Relaxed crystal structures

CdCN2 (I-4m2), relaxed in r2SCAN:
{"group": "I-4m2", "cell": {"a": 3.704, "c": 9.751}, "sites": [["Cd", "2a", 0, 0, 0], ["C", "2c", 0, 0.5, 0.25], ["N", "4f", 0, 0.5, 0.1244]]}

CdCN2 (R3m), relaxed in r2SCAN:
{"group": "R3m", "cell": {"a": 3.676, "c": 16.147}, "sites": [["Cd", "3a", 0, 0, 0], ["N", "3a", 0, 0, 0.1313], ["C", "3a", 0, 0, 0.2041], ["N", "3a", 0, 0, 0.2836]]}

MgGa(CN2)N (P3m1), relaxed in r2SCAN:
{"group": "P3m1", "cell": {"a": 3.182, "c": 7.592}, "sites": [["Ga", "1a", 0, 0, 0], ["N", "1a", 0, 0, 0.2431], ["C", "1a", 0, 0, 0.3989], ["N", "1a", 0, 0, 0.5634], ["Mg", "1b", "1/3", "2/3", 0.6926], ["N", "1c", "2/3", "1/3", 0.9007]]}

MgIn(CN2)N (R3m), relaxed in r2SCAN:
{"group": "R3m", "cell": {"a": 3.296, "c": 22.3}, "sites": [["In", "3a", 0, 0, 0], ["N", "3a", 0, 0, 0.718], ["Mg", "3a", 0, 0, 0.4415], ["N", "3a", 0, 0, 0.1607], ["C", "3a", 0, 0, 0.2153], ["N", "3a", 0, 0, 0.2706]]}

Al2SiCN2 (Imm2), relaxed in r2SCAN:
{"group": "Imm2", "cell": {"a": 3.083, "b": 9.205, "c": 4.404}, "sites": [["Si", "2a", 0, 0, 0.986], ["Al", "4d", 0, 0.3336, -0.0081], ["C", "2b", 0, 0.5, 0.7138], ["N", "4d", 0, 0.1604, 0.7499]]}

BeSi2CN2 (Cm), relaxed in r2SCAN:
{"group": "Cm", "cell": {"a": 9.749, "b": 2.962, "c": 4.142, "beta": 114.81}, "sites": [["Be", "2a", 0, 0, 0], ["Si", "2a", 0.3381, 0, 0.3475], ["Si", "2a", 0.6649, 0, 0.6809], ["N", "2a", 0.0017, 0.5, 0.7535], ["C", "2a", 0.3327, 0.5, 0.0936], ["N", "2a", 0.6685, 0.5, 0.433]]}
